Relaxed structures: Cmce P(010) on Pn-3m SiC2N4(100)

6 cells of P(010) on 2 of SiC2N4(100), with [100] along [010]; the film is strained by +1.0% and −1.3% in the plane and −0.1% along its normal. The learned potential PET-MAD placed the film on the substrate, for up to three pairs of terminations. DFT then relaxed up to 6 Å on each side of the interface, with the rest of the substrate held and the rest of the film rigid, and the same atoms of each slab alone.

The interface (C24N48P120Si12), relaxed in r2SCAN+rVV10:
204
Lattice="6.6394 0 0 0 13.2788 0 0 0 57.6" pbc="T T F"
N 6.25 0.354 6.802
N 6.25 6.994 6.802
C 5.962 1.147 7.613
C 5.962 7.787 7.613
N 5.722 2.094 8.482
N 5.722 8.734 8.482
Si 4.474 2.384 9.433
Si 4.474 9.023 9.433
N 3.151 1.415 9.664
N 3.151 8.054 9.664
C 2.099 1.264 10.256
N 4.364 3.817 10.292
C 2.099 7.904 10.256
N 4.364 10.457 10.292
C 5.108 4.778 10.436
C 5.108 11.418 10.436
N 5.747 5.762 10.621
N 5.747 12.401 10.621
N 1.057 1.089 10.811
N 1.057 7.728 10.811
Si 0.055 0.045 11.692
Si 0.055 6.684 11.692
N 5.674 0.966 12.622
N 0.966 5.674 12.622
N 5.674 7.605 12.622
N 0.966 12.313 12.622
C 4.98 1.66 13.316
C 1.66 4.98 13.316
C 4.98 8.299 13.316
C 1.66 11.619 13.316
N 4.286 2.354 14.009
N 2.354 4.286 14.009
N 4.286 8.993 14.009
N 2.354 10.925 14.009
Si 3.32 3.32 14.975
Si 3.32 9.959 14.975
N 2.354 2.354 15.941
N 4.286 4.286 15.941
N 2.354 8.993 15.941
N 4.286 10.925 15.941
C 1.66 1.66 16.635
C 4.98 4.98 16.635
C 1.66 8.299 16.635
C 4.98 11.619 16.635
N 0.966 0.966 17.329
N 5.674 5.674 17.329
N 0.966 7.605 17.329
N 5.674 12.313 17.329
Si 0 0 18.295
Si 0 6.639 18.295
N 5.674 0.966 19.261
N 0.966 5.674 19.261
N 5.674 7.605 19.261
N 0.966 12.313 19.261
C 4.98 1.66 19.955
C 1.66 4.98 19.955
C 4.98 8.299 19.955
C 1.66 11.619 19.955
N 4.286 2.354 20.649
N 2.354 4.286 20.649
N 4.286 8.993 20.649
N 2.354 10.925 20.649
Si 3.272 3.27 21.608
Si 3.386 10.023 21.612
N 4.435 11.051 22.445
N 2.239 2.318 22.538
N 2.422 9.035 22.577
N 4.245 4.156 22.66
C 4.984 5.022 23.029
C 1.31 1.885 23.159
C 1.587 8.533 23.263
C 4.926 11.748 23.291
N 5.684 5.932 23.414
N 0.346 1.456 23.776
N 0.714 8.028 23.952
N 1.75 5.442 24.061
N 5.414 12.489 24.124
Si 0.327 6.439 24.374
N 1.616 12.387 24.352
Si 0.227 13.224 24.572
C 2.305 11.399 24.717
C 2.544 5.117 24.903
N 3.02 10.49 24.986
N 3.36 4.77 25.769
P 0.034 5.762 26.559
P 4.989 2.181 26.848
P 0.035 0.734 26.889
P 1.724 2.182 26.852
P 3.355 0.668 26.996
P 4.99 7.109 27.004
P 1.731 7.091 27.076
P 3.382 5.585 27.236
P 3.318 9.706 27.283
P 5.004 11.145 27.287
P 0.028 9.696 27.372
P 1.666 11.164 27.429
P 1.643 2.905 29.009
P 5.088 2.886 29.016
P 3.377 4.27 29.079
P 0.026 0.124 29.161
P 3.359 0.206 29.23
P 0.036 4.354 29.212
P 1.692 7.442 29.305
P 5.012 7.421 29.256
P 0.018 8.899 29.443
P 3.366 8.92 29.429
P 5 11.981 29.353
P 1.697 12.003 29.47
P 1.698 0.731 32.488
P 5.017 0.731 32.488
P 0.037 2.192 32.495
P 3.357 2.192 32.495
P 1.698 5.158 32.488
P 5.017 5.158 32.488
P 0.037 6.618 32.495
P 3.357 6.618 32.495
P 1.698 9.584 32.488
P 5.017 9.584 32.488
P 0.037 11.044 32.495
P 3.357 11.044 32.495
P 0.037 2.945 34.611
P 3.357 2.945 34.611
P 1.698 4.404 34.603
P 5.017 4.404 34.603
P 0.037 7.372 34.611
P 3.357 7.372 34.611
P 1.698 8.83 34.603
P 5.017 8.83 34.603
P 0.037 11.798 34.611
P 3.357 11.798 34.611
P 1.698 13.257 34.603
P 5.017 13.257 34.603
P 0.038 0.731 37.81
P 3.357 0.731 37.81
P 1.697 2.192 37.818
P 5.017 2.192 37.818
P 0.038 5.158 37.81
P 3.357 5.158 37.81
P 1.697 6.618 37.818
P 5.017 6.618 37.818
P 0.038 9.584 37.81
P 3.357 9.584 37.81
P 1.697 11.044 37.818
P 5.017 11.044 37.818
P 1.697 2.945 39.934
P 5.017 2.945 39.934
P 0.038 4.404 39.926
P 3.358 4.404 39.926
P 1.697 7.372 39.934
P 5.017 7.372 39.934
P 0.038 8.83 39.926
P 3.358 8.83 39.926
P 1.697 11.798 39.934
P 5.017 11.798 39.934
P 0.038 13.257 39.926
P 3.358 13.257 39.926
P 1.698 0.731 43.133
P 5.017 0.731 43.133
P 0.037 2.192 43.14
P 3.357 2.192 43.14
P 1.698 5.158 43.133
P 5.017 5.158 43.133
P 0.037 6.618 43.14
P 3.357 6.618 43.14
P 1.698 9.584 43.133
P 5.017 9.584 43.133
P 0.037 11.044 43.14
P 3.357 11.044 43.14
P 1.698 4.404 45.249
P 5.017 4.404 45.249
P 1.698 8.83 45.249
P 5.017 8.83 45.249
P 1.698 13.257 45.249
P 5.017 13.257 45.249
P 0.037 2.945 45.257
P 3.357 2.945 45.257
P 0.037 7.372 45.257
P 3.357 7.372 45.257
P 0.037 11.798 45.257
P 3.357 11.798 45.257
P 0.03 0.76 48.428
P 3.35 0.76 48.428
P 1.688 2.218 48.433
P 5.008 2.218 48.433
P 0.03 5.186 48.428
P 3.35 5.186 48.428
P 1.688 6.644 48.433
P 5.008 6.644 48.433
P 0.03 9.613 48.428
P 3.35 9.613 48.428
P 1.688 11.071 48.433
P 5.008 11.071 48.433
P 0.028 0.003 50.526
P 3.348 0.003 50.526
P 1.689 2.977 50.533
P 5.009 2.977 50.533
P 0.028 4.43 50.526
P 3.348 4.43 50.526
P 1.689 7.403 50.533
P 5.009 7.403 50.533
P 0.028 8.856 50.526
P 3.348 8.856 50.526
P 1.689 11.829 50.533
P 5.009 11.829 50.533

The strained slab of Cmce P(010) alone (P120), relaxed in r2SCAN+rVV10:
120
Lattice="6.6394 0 0 0 13.2788 0 0 0 38.4" pbc="T T F"
P 3.419 0.95 7.502
P 0.099 0.95 7.503
P 1.759 2.413 7.507
P 5.079 2.412 7.507
P 0.099 5.375 7.503
P 3.419 5.377 7.502
P 1.758 6.839 7.506
P 5.079 6.838 7.506
P 0.099 9.803 7.502
P 3.418 9.803 7.502
P 1.759 11.265 7.507
P 5.078 11.264 7.507
P 0.099 0.202 9.624
P 3.42 0.202 9.624
P 1.76 3.159 9.63
P 5.079 3.159 9.629
P 0.1 4.628 9.625
P 3.419 4.628 9.624
P 1.758 7.585 9.629
P 5.078 7.585 9.629
P 0.098 9.056 9.624
P 3.418 9.055 9.623
P 1.759 12.012 9.629
P 5.079 12.011 9.629
P 1.766 0.904 12.821
P 5.086 0.904 12.821
P 0.106 2.365 12.829
P 3.426 2.365 12.829
P 1.766 5.33 12.821
P 5.086 5.33 12.821
P 0.106 6.791 12.829
P 3.426 6.791 12.829
P 1.766 9.757 12.821
P 5.086 9.757 12.821
P 0.106 11.217 12.829
P 3.426 11.217 12.829
P 1.766 0.15 14.937
P 5.086 0.15 14.937
P 0.106 3.118 14.945
P 3.426 3.118 14.945
P 1.766 4.577 14.937
P 5.086 4.577 14.937
P 0.106 7.544 14.945
P 3.426 7.544 14.945
P 1.766 9.003 14.937
P 5.086 9.003 14.937
P 0.106 11.971 14.945
P 3.426 11.971 14.945
P 0.106 0.904 18.144
P 3.426 0.904 18.144
P 0.106 5.33 18.144
P 3.426 5.33 18.144
P 0.106 9.757 18.144
P 3.426 9.757 18.144
P 1.766 2.365 18.151
P 5.085 2.365 18.151
P 1.766 6.791 18.151
P 5.085 6.791 18.151
P 1.766 11.217 18.151
P 5.085 11.217 18.151
P 0.106 0.15 20.26
P 3.426 0.15 20.26
P 1.766 3.118 20.268
P 5.085 3.118 20.268
P 0.106 4.577 20.26
P 3.426 4.577 20.26
P 1.766 7.544 20.268
P 5.085 7.544 20.268
P 0.106 9.003 20.26
P 3.426 9.003 20.26
P 1.766 11.971 20.268
P 5.085 11.971 20.268
P 1.766 0.904 23.467
P 5.086 0.904 23.467
P 0.106 2.365 23.474
P 3.426 2.365 23.474
P 1.766 5.33 23.467
P 5.086 5.33 23.467
P 0.106 6.791 23.474
P 3.426 6.791 23.474
P 1.766 9.757 23.467
P 5.086 9.757 23.467
P 0.106 11.217 23.474
P 3.426 11.217 23.474
P 1.766 0.15 25.582
P 5.086 0.15 25.582
P 0.106 3.118 25.59
P 3.426 3.118 25.59
P 1.766 4.577 25.582
P 5.086 4.577 25.582
P 0.106 7.544 25.59
P 3.426 7.544 25.59
P 1.766 9.003 25.582
P 5.086 9.003 25.582
P 0.106 11.971 25.59
P 3.426 11.971 25.59
P 0.099 0.933 28.762
P 3.418 0.933 28.762
P 1.757 2.391 28.766
P 5.076 2.391 28.766
P 0.099 5.359 28.762
P 3.418 5.359 28.762
P 1.757 6.817 28.766
P 5.076 6.817 28.766
P 0.099 9.786 28.762
P 3.418 9.786 28.762
P 1.757 11.243 28.766
P 5.076 11.243 28.766
P 0.097 0.176 30.859
P 3.417 0.176 30.859
P 1.757 3.149 30.866
P 5.077 3.149 30.866
P 0.097 4.602 30.859
P 3.417 4.602 30.859
P 1.757 7.576 30.866
P 5.077 7.576 30.866
P 0.097 9.029 30.859
P 3.417 9.029 30.859
P 1.757 12.002 30.866
P 5.077 12.002 30.866
